Relaxed point defects in Lu2Co3Si5 (P4/mnc)

Each is one defect in a periodic cell, named by the atoms that it adds and removes. Nearby atoms may have rearranged, and its site needn't be the most stable one. Unless it was free, the lattice is the bulk crystal's, which may come from another functional.

One interstitial H atom (Co12HLu8Si20, net moment 0.8 μB), relaxed in PBEsol with the lattice free:
41
Lattice="0 0 5.3194 10.1698 0.0074 10.6389 0.0075 10.1563 10.6389" pbc="T T T"
Co 1.439 1.271 5.293
Si 0.24 3.244 5.293
Si 3.245 1.839 6.624
Si 5.316 1.838 7.953
Lu 0.685 2.413 7.953
Co 3.816 3.643 7.953
Si 1.836 4.835 7.953
Si 3.245 1.839 9.282
Si 1.812 6.911 9.271
Si 6.93 0.249 10.613
Lu 5.77 2.678 10.613
Lu 2.668 4.395 10.613
Co 1.255 8.723 10.613
Si 5.083 5.088 11.89
Si 10.159 0.014 11.994
Si 1.812 6.911 11.954
Lu 7.767 0.758 13.272
Co 6.522 3.823 13.272
Co 3.636 6.341 13.272
Lu 2.406 9.474 13.272
Si 10.159 0.014 14.551
Si 8.331 3.278 14.613
Si 5.083 5.088 14.655
Co 8.9 1.457 15.932
Lu 7.485 5.823 15.932
Lu 4.321 7.488 15.932
H 6.31 7.518 15.932
Si 3.247 9.929 15.932
Si 8.331 3.278 17.251
Co 10.159 5.096 17.261
Co 5.107 10.134 17.263
Si 6.96 8.409 17.362
Si 8.317 5.335 18.592
Co 6.358 6.521 18.592
Lu 9.47 7.762 18.592
Si 4.829 8.298 18.592
Si 6.96 8.409 19.821
Co 10.159 5.096 19.922
Co 5.107 10.134 19.921
Si 9.926 6.935 21.251
Co 8.719 8.893 21.251
